Relaxed structures from a DFT study of the Σ19 (331) twin boundary in B20 CoSi

They can include metastable forms and reference structures, such as a clean host or a free molecule. Learned potentials proposed many of the starting structures, and made any amorphous part.

One form of the boundary (96 Co and 96 Si atoms, net moment 10.3 μB), relaxed in r2SCAN:
192
Lattice="6.1976 0 0 3.0988 13.5074 0 0 0 24.7937" pbc="T T T"
Si 4.004 3.66 0.324
Co 3.345 5.878 0.396
Co 3.107 12.617 0.407
Si 5.553 1.423 0.454
Co 5.546 9.101 0.543
Si 1.469 4.586 0.699
Si 4.98 11.334 0.694
Co 7.087 6.913 0.814
Co 3.355 1.598 1.411
Co 3.092 8.361 1.4
Si 7.112 12.887 1.36
Si 2.461 10.674 1.453
Co 5.538 4.86 1.582
Si 1.488 0.303 1.714
Si 4.966 7.076 1.728
Co 0.891 2.629 1.807
Si 7.098 8.617 2.336
Co 3.095 4.087 2.39
Si 2.444 6.436 2.442
Co 6.473 10.837 2.422
Co 5.558 0.558 2.588
Si 4.938 2.803 2.708
Si 4.587 9.549 2.679
Co 4.034 11.858 2.862
Si 7.038 4.364 3.31
Si 2.464 2.12 3.45
Co 6.383 6.572 3.511
Co 6.22 13.343 3.46
Co 2.484 9.83 3.564
Si 4.552 5.298 3.81
Si 8.082 12.036 3.824
Co 3.992 7.674 3.869
Si 0.918 0.071 4.336
Co 6.42 2.298 4.294
Co 6.122 9.026 4.322
Co 2.41 5.54 4.451
Si 5.638 11.319 4.477
Si 1.888 7.929 4.813
Co 3.925 3.389 4.858
Si 4.575 1.14 4.956
Si 1.768 3.493 5.486
Si 4.038 9.385 5.531
Co 3.367 11.577 5.527
Co 2.342 1.321 5.597
Si 5.425 7.156 5.604
Co 6.093 4.789 5.675
Co 7.161 12.594 5.851
Si 1.665 6.072 6.37
Co 6.239 2.312 6.748
Si 7.858 10.497 6.814
Si 5.386 11.418 6.791
Si 3.82 13.498 6.776
Co 3.834 5.898 6.898
Co 6.022 9.131 6.873
Si 4.367 3.656 7.026
Co 2.193 8.091 7.156
Si 2.158 2.084 7.751
Co 6.215 6.577 7.762
Co 3.775 10.095 7.816
Si 4.761 0.988 7.922
Si 6.855 4.223 7.873
Co 5.901 13.401 7.856
Si 4.347 7.897 8.02
Co 8.412 12.257 8.176
Co 2.854 4.071 8.726
Si 2.245 6.333 8.72
Co 6.175 10.855 8.823
Si 6.86 8.542 8.851
Co 0.632 0.853 8.968
Co 5.27 3.003 9.131
Si 4.721 5.378 9.051
Si 4.313 12.135 9.098
Co 2.863 8.37 9.747
Si 8.397 10.568 9.673
Co 3.083 1.604 9.795
Si 6.859 12.802 9.843
Co 6.85 5.123 9.959
Si 1.207 2.875 10.102
Si 4.726 9.632 10.079
Co 5.304 7.309 10.19
Si 5.282 1.324 10.704
Si 3.754 3.548 10.817
Co 3.111 5.86 10.772
Co 9.033 12.614 10.792
Co 6.853 9.382 10.968
Si 1.613 0.391 11.106
Si 7.432 7.151 11.084
Co 5.294 11.572 11.22
Si 5.301 5.596 11.71
Co 5.934 3.372 11.783
Si 3.755 7.816 11.838
Co 3.1 10.119 11.775
Co 3.738 0.146 11.973
Si 1.623 4.655 12.088
Si 7.427 11.417 12.087
Co 2.194 2.334 12.22
Si 5.293 9.848 12.72
Co 6.19 0.891 12.804
Co 5.951 7.63 12.793
Co 3.75 4.407 12.94
Si 3.743 12.084 12.851
Si 4.316 2.174 13.091
Si 7.828 8.921 13.096
Co 2.21 6.595 13.211
Si 2.184 0.62 13.757
Co 6.205 5.147 13.797
Co 5.942 11.91 13.808
Si 6.835 2.833 13.85
Co 3.758 8.648 13.979
Si 4.331 6.431 14.125
Si 7.808 13.205 14.11
Co 8.405 10.879 14.204
Si 2.198 4.89 14.733
Co 2.823 2.67 14.819
Si 6.853 7.071 14.838
Co 6.201 9.42 14.787
Co 3.738 12.95 14.985
Si 4.71 3.959 15.076
Si 4.358 10.704 15.105
Co 5.262 1.649 15.259
Si 2.258 9.143 15.707
Si 6.833 11.387 15.847
Co 3.076 0.165 15.857
Co 2.914 6.935 15.908
Co 6.813 3.678 15.961
Si 1.214 1.471 16.221
Si 4.745 8.209 16.207
Co 5.305 5.833 16.265
Co 3.175 4.481 16.719
Co 2.877 11.21 16.69
Si 8.378 13.436 16.733
Co 6.886 7.967 16.848
Si 3.658 2.189 16.874
Si 7.409 5.578 17.21
Co 5.371 10.119 17.255
Si 4.721 12.368 17.353
Co 5.929 1.931 17.924
Si 5.259 4.123 17.928
Si 7.528 10.014 17.883
Si 3.871 6.351 18.001
Co 6.955 12.186 17.994
Co 3.204 8.718 18.071
Co 2.135 0.913 18.248
Si 7.632 7.435 18.767
Co 3.058 11.195 19.144
Si 5.476 0.009 19.173
Si 3.911 2.089 19.188
Si 1.438 3.01 19.211
Co 3.274 4.376 19.27
Co 5.462 7.609 19.294
Si 4.929 9.851 19.423
Co 7.103 5.417 19.553
Si 7.139 11.423 20.148
Co 5.522 3.412 20.213
Co 3.081 6.93 20.159
Co 3.396 0.107 20.253
Si 2.441 9.284 20.27
Si 4.536 12.519 20.319
Si 4.949 5.611 20.417
Co 0.885 1.25 20.573
Si 7.051 7.174 21.116
Co 6.442 9.437 21.123
Co 3.121 2.652 21.22
Si 2.437 4.966 21.248
Si 4.575 8.129 21.448
Co 8.664 12.655 21.365
Si 4.983 1.372 21.495
Co 4.026 10.504 21.528
Si 0.899 2.94 22.07
Co 6.434 5.138 22.144
Si 2.437 0.705 22.24
Co 6.214 11.904 22.192
Co 2.446 8.384 22.356
Si 4.571 3.875 22.475
Si 8.089 10.633 22.499
Co 3.992 6.199 22.587
Si 4.014 12.183 23.101
Co 0.263 0.893 23.189
Co 6.186 7.647 23.169
Si 5.542 9.96 23.214
Co 2.443 4.125 23.365
Si 1.865 6.356 23.481
Si 7.683 13.116 23.503
Co 4.003 1.935 23.617
Si 3.995 7.912 24.106
Co 6.196 3.388 24.172
Si 5.541 5.691 24.235
Co 3.362 10.135 24.18
Co 5.558 13.361 24.37
Si 1.87 2.091 24.484
Si 7.673 8.852 24.485
Co 7.103 11.173 24.616

One form of the boundary (96 Co and 96 Si atoms, net moment 10.1 μB), relaxed in r2SCAN:
192
Lattice="6.1976 0 0 3.0988 13.5074 0 0 0 24.5934" pbc="T T T"
Si 4.102 12.622 0.037
Si 6.824 5.876 0.088
Co 6.245 8.196 0.213
Si 3.137 0.692 0.647
Co 2.504 2.91 0.74
Co 2.235 9.647 0.797
Si 7.782 11.95 0.81
Si 0.62 1.621 1.041
Co 4.697 6.133 0.963
Si 4.113 8.351 1.119
Co 6.241 3.934 1.181
Si 6.229 9.902 1.722
Co 5.586 12.132 1.749
Co 2.248 5.392 1.782
Co 4.696 1.879 1.907
Si 7.807 7.687 1.858
Si 4.12 4.097 2.084
Si 3.721 10.845 2.083
Co 3.117 13.189 2.154
Co 2.224 1.128 2.712
Si 6.23 5.617 2.748
Si 1.6 3.447 2.793
Co 5.579 7.833 2.855
Co 7.798 11.083 2.971
Si 7.222 13.382 2.98
Si 3.719 6.553 3.182
Co 3.167 8.917 3.277
Si 6.183 1.399 3.727
Co 5.595 3.61 3.829
Co 5.326 10.331 3.832
Si 4.612 12.728 3.764
Co 1.572 6.806 3.951
Si 3.726 2.352 4.068
Si 7.209 8.989 4.088
Co 3.178 4.624 4.171
Co 1.597 2.546 4.831
Si 3.138 10.696 4.806
Si 6.75 11.77 4.815
Co 5.38 5.984 4.942
Co 8.674 12.932 4.913
Co 3.123 0.412 5.027
Si 4.573 8.158 4.968
Si 1.163 4.772 5.111
Co 4.667 11.967 5.832
Co 5.245 1.828 5.913
Si 4.492 4.096 5.946
Si 1.103 0.717 6.05
Co 6.735 7.82 6.078
Si 5.915 9.974 6.1
Co 2.999 6.576 6.281
Si 2.432 8.916 6.322
Si 1.459 3.099 7.038
Co 6.845 12.028 7.029
Si 3.399 0.94 7.091
Co 6.94 5.342 7.169
Co 4.522 8.719 7.249
Si 5.112 6.562 7.29
Si 8.703 13.224 7.333
Co 2.976 10.849 7.353
Co 3.756 2.944 7.96
Si 2.949 5.056 7.97
Si 7.687 7.235 8.117
Co 6.987 9.531 8.063
Co 4.651 13.17 8.127
Si 5.117 10.914 8.243
Co 6.182 1.735 8.394
Si 5.627 4.047 8.41
Co 3.67 7.016 9.026
Si 3.038 9.267 8.982
Co 4.019 0.301 9.092
Si 7.702 11.463 9.093
Si 2.112 1.605 9.305
Co 1.52 3.819 9.26
Si 5.539 8.324 9.384
Co 6.137 6.021 9.528
Si 6.203 0.047 9.945
Co 3.953 4.564 10.044
Co 3.699 11.329 9.998
Si 4.628 2.276 10.097
Co 7.692 8.09 10.231
Si 5.58 12.616 10.318
Si 2.077 5.856 10.382
Co 6.138 10.284 10.444
Co 0.615 2.087 11.041
Si 6.156 4.307 11.016
Si 4.583 6.52 11.127
Co 3.943 8.827 11.061
Co 7.721 12.351 11.209
Si 8.272 10.115 11.345
Si 2.489 3.369 11.375
Co 3.065 1.047 11.457
Si 6.137 8.566 11.992
Co 3.966 13.099 12.029
Co 6.794 6.353 12.09
Si 4.595 10.787 12.08
Co 4.614 3.127 12.242
Si 5.195 0.885 12.334
Si 2.472 7.631 12.385
Co 3.051 5.311 12.51
Si 6.159 12.816 12.943
Co 6.793 10.598 13.037
Si 1.514 1.557 13.107
Co 7.062 3.86 13.094
Co 4.599 7.374 13.26
Si 8.676 11.887 13.338
Si 5.184 5.156 13.416
Co 3.056 9.573 13.477
Co 3.711 1.376 14.045
Si 3.067 3.606 14.019
Co 7.048 8.115 14.078
Si 1.489 5.82 14.155
Co 4.6 11.629 14.203
Si 5.575 2.662 14.38
Si 5.177 9.41 14.38
Co 6.18 0.319 14.45
Si 3.067 7.891 15.044
Co 7.072 12.38 15.009
Si 7.696 10.06 15.09
Co 3.717 5.674 15.152
Si 2.074 0.125 15.277
Co 1.498 2.424 15.268
Si 5.577 6.955 15.479
Co 6.13 4.591 15.574
Si 3.114 12.108 16.024
Si 4.684 0.779 16.061
Co 3.971 3.176 16.129
Co 3.701 9.897 16.125
Co 7.724 6.702 16.248
Si 2.087 4.519 16.384
Si 5.571 11.156 16.365
Co 6.118 8.884 16.468
Si 2.546 1.737 17.112
Si 6.159 2.811 17.103
Co 7.699 10.961 17.127
Co 0.622 0.576 17.209
Co 3.917 7.523 17.239
Si 4.723 5.35 17.265
Co 6.174 13.095 17.324
Si 8.133 8.736 17.408
Co 4.629 1.541 18.129
Si 4.805 9.411 18.243
Co 4.051 11.679 18.21
Si 8.193 12.791 18.347
Si 3.381 3.534 18.396
Co 2.561 5.688 18.374
Si 6.864 4.591 18.618
Co 6.297 6.931 18.578
Co 2.452 1.479 19.326
Si 7.837 10.408 19.334
Si 5.897 12.567 19.388
Co 4.775 4.788 19.546
Co 2.357 8.165 19.465
Si 0.593 0.284 19.63
Si 4.184 6.946 19.587
Co 6.32 2.658 19.65
Si 6.348 8.452 20.266
Co 5.541 10.563 20.256
Co 4.645 0.337 20.423
Co 2.309 3.976 20.359
Si 1.61 6.272 20.414
Si 4.179 2.593 20.539
Si 3.669 9.46 20.706
Co 3.114 11.773 20.69
Si 6.259 4.24 21.279
Co 5.626 6.491 21.322
Si 1.594 2.044 21.39
Co 5.277 13.206 21.388
Co 7.776 9.689 21.557
Si 7.184 11.902 21.602
Si 3.757 5.183 21.681
Co 3.159 7.487 21.825
Si 3.094 13.46 22.242
Co 5.597 2.179 22.294
Co 5.343 8.944 22.341
Si 4.668 11.231 22.394
Co 1.604 5.417 22.528
Si 3.716 0.892 22.615
Co 3.159 3.224 22.741
Si 7.219 7.652 22.678
Si 3.14 9.2 23.313
Co 8.681 11.421 23.338
Co 5.353 4.681 23.357
Si 4.714 6.988 23.424
Co 1.575 1.157 23.505
Si 1.024 3.392 23.641
Si 6.807 10.139 23.672
Co 6.231 12.461 23.754
Co 5.33 0.408 24.325
Si 3.159 4.941 24.288
Si 4.701 2.72 24.376
Co 2.503 7.155 24.387
Co 4.682 10.381 24.538

One form of the boundary (96 Co and 96 Si atoms, net moment 8.6 μB), relaxed in r2SCAN:
192
Lattice="6.1976 0 0 3.0988 13.5074 0 0 0 24.7913" pbc="T T T"
Si 6.857 9.124 0.42
Co 2.854 4.604 0.493
Si 2.206 6.907 0.544
Co 6.212 11.339 0.48
Co 5.315 1.069 0.654
Si 4.731 3.304 0.802
Si 4.336 10.058 0.799
Co 3.754 12.387 0.922
Si 6.861 4.866 1.415
Co 2.862 0.337 1.492
Si 2.212 2.645 1.548
Co 6.21 7.077 1.5
Co 8.405 10.311 1.669
Si 4.341 5.796 1.806
Si 7.823 12.535 1.797
Co 3.757 8.113 1.935
Si 0.657 0.599 2.433
Co 6.216 2.82 2.502
Co 5.942 9.577 2.492
Si 5.311 11.874 2.539
Co 2.223 6.061 2.676
Si 4.351 1.54 2.808
Si 7.83 8.295 2.829
Co 3.773 3.858 2.916
Co 5.96 5.29 3.491
Si 3.722 9.81 3.459
Co 3.083 12.036 3.537
Si 5.296 7.626 3.566
Co 2.23 1.785 3.665
Si 1.664 4.015 3.777
Si 7.407 10.772 3.91
Co 6.86 13.114 3.864
Co 5.929 1.049 4.534
Si 3.824 5.547 4.509
Si 5.288 3.323 4.613
Co 3.11 7.739 4.648
Co 5.254 11.034 4.649
Si 7.407 6.528 4.738
Si 4.688 13.295 4.751
Co 6.816 8.806 4.853
Si 3.811 1.318 5.564
Co 3.148 3.586 5.551
Co 2.852 10.288 5.574
Si 1.239 2.288 5.745
Co 5.384 6.741 5.679
Si 8.409 12.594 5.664
Co 6.865 4.563 5.767
Si 4.726 8.976 5.851
Co 6.211 12.779 6.231
Si 2.448 5.526 6.78
Co 5.365 2.624 6.918
Si 7.114 8.018 6.889
Si 4.36 11.58 6.926
Co 0.793 0.367 6.981
Si 4.892 4.889 7.039
Co 6.402 10.315 6.965
Co 3.185 7.759 7.475
Co 3.238 1.258 7.811
Si 2.396 10.163 7.787
Si 7.166 12.234 8.038
Si 1.336 2.36 8.224
Co 7.036 4.548 8.164
Co 5.54 6.79 8.316
Si 4.992 9.071 8.282
Si 5.462 0.882 8.673
Si 4.008 3.115 8.813
Co 3.366 5.383 8.832
Co 3.115 12.137 8.879
Co 7.125 8.839 9.035
Si 7.662 6.59 9.13
Si 4.978 13.406 9.058
Co 5.548 11.032 9.316
Si 5.551 5.081 9.814
Co 3.345 9.612 9.823
Co 6.145 2.839 9.91
Si 3.965 7.335 9.882
Co 7.086 13.166 10.068
Si 1.853 4.148 10.182
Si 7.68 10.913 10.212
Co 2.417 1.816 10.293
Co 0.218 0.395 10.846
Si 5.538 9.361 10.832
Co 6.198 7.157 10.859
Si 3.984 11.59 10.929
Co 3.983 3.91 11.021
Si 4.552 1.678 11.163
Si 8.076 8.416 11.178
Co 2.444 6.099 11.281
Si 2.422 0.117 11.806
Si 0.884 2.337 11.942
Co 6.431 4.662 11.899
Co 6.176 11.406 11.891
Co 3.996 8.173 12.039
Si 4.563 5.94 12.177
Si 8.057 12.698 12.189
Co 2.441 10.359 12.299
Si 2.439 4.384 12.815
Co 3.085 2.168 12.876
Si 7.091 6.601 12.94
Co 6.442 8.903 12.889
Co 3.982 12.438 13.05
Si 4.96 3.45 13.194
Si 4.565 10.203 13.197
Co 5.542 1.12 13.318
Si 2.435 8.642 13.811
Co 3.086 6.43 13.896
Si 7.084 10.863 13.944
Co 6.435 13.17 13.887
Co 0.891 3.196 14.065
Si 1.473 0.973 14.193
Si 4.955 7.712 14.202
Co 5.54 5.395 14.33
Si 8.639 12.909 14.828
Si 3.985 1.633 14.934
Co 3.355 3.93 14.888
Co 3.081 10.687 14.897
Co 7.074 7.446 15.072
Si 1.467 5.213 15.225
Si 4.945 11.968 15.204
Co 5.523 9.649 15.312
Co 6.214 1.472 15.933
Si 5.574 3.697 15.855
Co 3.337 8.217 15.886
Si 4 5.882 15.962
Co 7.066 11.723 16.06
Si 7.633 9.493 16.172
Co 2.436 0.393 16.259
Si 1.889 2.735 16.306
Si 5.473 7.961 16.904
Co 3.367 12.458 16.93
Co 4.043 2.474 17.045
Co 6.187 5.769 17.044
Si 4.009 10.184 17.009
Si 4.609 0.213 17.147
Si 1.89 6.979 17.134
Co 2.48 4.701 17.248
Co 6.148 9.922 17.946
Co 6.444 3.22 17.97
Si 5.485 12.189 17.96
Si 0.887 0.914 18.059
Co 3.913 6.767 18.075
Si 8.057 11.22 18.141
Si 4.57 4.532 18.247
Co 2.431 8.944 18.163
Co 3.086 0.728 18.627
Si 6.848 7.981 19.176
Si 4.936 1.927 19.322
Si 2.183 5.49 19.285
Co 3.932 10.883 19.313
Co 2.895 3.192 19.36
Si 4.405 8.618 19.434
Co 8.504 13.14 19.376
Co 6.112 5.749 19.871
Si 6.901 3.344 20.183
Co 6.059 12.249 20.206
Si 2.131 1.274 20.434
Co 2.261 8.959 20.56
Si 7.96 11.148 20.619
Si 4.305 4.437 20.677
Co 3.757 6.718 20.711
Si 3.835 12.626 21.069
Co 5.931 8.124 21.228
Si 5.288 10.392 21.209
Co 6.182 1.371 21.274
Co 2.171 4.668 21.43
Si 4.319 0.101 21.454
Si 1.634 6.917 21.526
Co 3.748 2.475 21.712
Co 5.951 3.896 22.219
Si 3.745 8.427 22.21
Si 5.331 6.172 22.278
Co 3.151 10.669 22.306
Co 2.211 0.341 22.464
Si 1.616 2.594 22.607
Si 7.443 9.359 22.578
Co 6.879 11.692 22.688
Si 3.759 4.146 23.228
Co 9.078 13.112 23.241
Si 5.313 1.917 23.324
Co 3.099 6.35 23.255
Co 5.314 9.598 23.417
Si 1.22 5.091 23.574
Si 4.744 11.829 23.559
Co 6.852 7.408 23.677
Si 6.875 13.39 24.202
Co 3.12 2.101 24.286
Co 2.866 8.846 24.295
Si 8.413 11.171 24.337
Co 5.3 5.335 24.435
Si 1.24 0.809 24.585
Si 4.734 7.568 24.573
Co 6.855 3.148 24.695

The cleaved cell (96 Co and 96 Si atoms, net moment 13.3 μB), relaxed in r2SCAN:
192
Lattice="6.1976 0 0 3.0988 13.5074 0 0 0 37.7937" pbc="T T F"
Si 5.477 7.119 6.51
Co 6 4.924 6.654
Si 1.706 6.03 6.838
Si 5.356 11.288 7.487
Si 3.708 13.492 7.526
Co 6.243 2.315 7.571
Co 6.014 9.101 7.599
Si 4.383 3.66 7.695
Co 3.79 5.921 7.67
Si 7.851 10.387 7.784
Co 2.154 8.054 7.957
Si 2.206 2.042 8.338
Si 6.968 4.23 8.52
Co 5.89 13.321 8.543
Si 4.676 1.083 8.621
Co 6.232 6.628 8.641
Si 4.325 7.922 8.697
Co 3.771 10.118 8.688
Co 8.372 12.284 8.918
Co 2.91 4.029 9.431
Si 2.246 6.292 9.408
Si 6.865 8.558 9.62
Co 6.195 10.869 9.583
Co 0.638 0.852 9.701
Si 4.729 5.377 9.784
Si 4.291 12.119 9.791
Co 5.289 2.979 9.937
Si 8.411 10.572 10.443
Co 3.069 1.609 10.484
Co 2.874 8.359 10.513
Si 6.85 12.818 10.576
Co 6.849 5.096 10.667
Si 1.232 2.885 10.806
Si 4.725 9.636 10.836
Co 5.315 7.297 10.962
Si 5.279 1.318 11.459
Co 3.1 5.862 11.499
Co 9.049 12.633 11.518
Si 3.747 3.555 11.556
Co 6.857 9.394 11.727
Si 1.627 0.393 11.849
Si 7.439 7.149 11.822
Co 5.301 11.58 11.969
Si 5.295 5.588 12.445
Co 5.952 3.384 12.513
Co 3.103 10.125 12.534
Si 3.752 7.81 12.586
Co 3.745 0.154 12.709
Si 1.632 4.657 12.823
Si 7.43 11.424 12.833
Co 2.203 2.333 12.955
Co 6.193 0.893 13.546
Co 5.953 7.629 13.533
Si 5.294 9.85 13.468
Si 3.746 12.089 13.591
Co 3.753 4.408 13.68
Si 4.324 2.181 13.834
Si 7.83 8.919 13.844
Co 2.21 6.591 13.956
Si 2.189 0.628 14.5
Co 6.206 5.142 14.535
Si 6.842 2.836 14.59
Co 5.945 11.922 14.559
Co 3.759 8.646 14.725
Si 4.333 6.43 14.867
Co 8.407 10.881 14.947
Si 7.816 13.206 14.856
Si 2.201 4.891 15.477
Co 6.202 9.419 15.53
Co 2.821 2.676 15.554
Si 6.854 7.068 15.579
Co 3.747 12.943 15.722
Si 4.715 3.955 15.815
Si 4.36 10.701 15.851
Co 5.279 1.647 15.996
Si 2.26 9.142 16.45
Co 3.069 0.151 16.602
Si 6.834 11.381 16.59
Co 6.818 3.682 16.711
Co 2.917 6.933 16.651
Si 4.747 8.208 16.95
Si 1.219 1.472 16.953
Co 5.31 5.83 17.004
Co 2.877 11.209 17.434
Co 3.183 4.475 17.462
Si 8.386 13.437 17.472
Si 3.679 2.183 17.599
Co 6.888 7.965 17.587
Si 7.415 5.584 17.953
Co 5.377 10.114 18.001
Si 4.723 12.356 18.095
Si 7.531 10.011 18.628
Co 5.958 1.928 18.685
Si 5.259 4.125 18.661
Si 3.879 6.361 18.739
Co 6.961 12.187 18.732
Co 3.209 8.724 18.815
Co 2.174 0.898 18.965
Si 7.637 7.445 19.507
Si 5.454 0.013 19.919
Si 3.906 2.107 19.918
Si 1.449 3.044 19.921
Co 3.05 11.206 19.889
Co 3.283 4.402 20.013
Co 5.467 7.623 20.034
Si 4.923 9.861 20.168
Co 7.111 5.433 20.301
Co 5.527 3.421 20.942
Co 3.083 6.94 20.902
Si 7.131 11.434 20.891
Co 3.376 0.119 20.999
Si 2.437 9.294 21.013
Si 4.525 12.516 21.067
Si 4.953 5.629 21.159
Co 0.875 1.276 21.286
Si 7.052 7.19 21.859
Co 6.438 9.451 21.866
Co 3.123 2.664 21.953
Si 2.44 4.979 21.993
Co 8.656 12.668 22.11
Si 4.976 1.382 22.235
Si 4.574 8.141 22.191
Co 4.018 10.514 22.277
Si 0.903 2.952 22.807
Co 6.43 5.144 22.878
Co 6.205 11.915 22.934
Si 2.434 0.721 22.98
Co 2.445 8.396 23.099
Si 4.568 3.887 23.221
Si 8.083 10.643 23.241
Co 3.992 6.213 23.33
Si 4.008 12.195 23.848
Co 0.261 0.903 23.922
Co 6.184 7.662 23.905
Si 5.535 9.97 23.961
Co 2.444 4.137 24.106
Si 1.866 6.367 24.221
Si 7.675 13.131 24.245
Co 4 1.947 24.36
Co 6.201 3.395 24.908
Si 3.995 7.924 24.854
Co 3.353 10.149 24.931
Si 5.543 5.702 24.97
Co 5.548 13.381 25.107
Si 1.869 2.105 25.224
Si 7.669 8.861 25.228
Co 7.096 11.181 25.347
Si 4.009 3.674 25.861
Co 3.35 5.89 25.932
Si 5.557 1.449 25.985
Co 3.101 12.629 25.968
Co 5.54 9.113 26.088
Si 1.478 4.592 26.247
Si 4.973 11.35 26.238
Co 7.093 6.915 26.32
Si 7.094 12.889 26.868
Co 3.349 1.606 26.954
Co 3.102 8.36 26.957
Si 8.633 10.68 27
Co 5.556 4.856 27.094
Si 1.479 0.32 27.274
Si 4.971 7.08 27.252
Co 0.906 2.652 27.369
Co 3.108 4.09 27.922
Si 7.091 8.614 27.856
Si 2.437 6.394 27.986
Co 6.429 10.846 27.963
Co 5.534 0.584 28.106
Si 4.559 9.584 28.238
Si 4.982 2.856 28.278
Co 3.998 11.923 28.411
Co 6.43 6.582 28.9
Co 6.217 13.31 28.93
Si 2.459 2.143 28.982
Si 7.007 4.381 28.988
Co 2.43 9.803 29.09
Si 8.043 12.001 29.326
Si 4.598 5.361 29.435
Co 4.01 7.672 29.395
Co 6.48 2.301 29.908
Co 6.142 9.041 29.895
Co 2.437 5.53 30.02
Si 0.804 0.066 30.112
Si 5.552 11.333 30.118
Si 1.817 7.696 30.202
Co 3.984 3.383 30.297
Si 4.606 1.148 30.384
Si 4.057 9.449 30.849
Co 2.466 1.272 31.003
Co 3.314 11.561 30.951
Si 1.829 3.557 31.051
Co 7.056 12.656 31.284
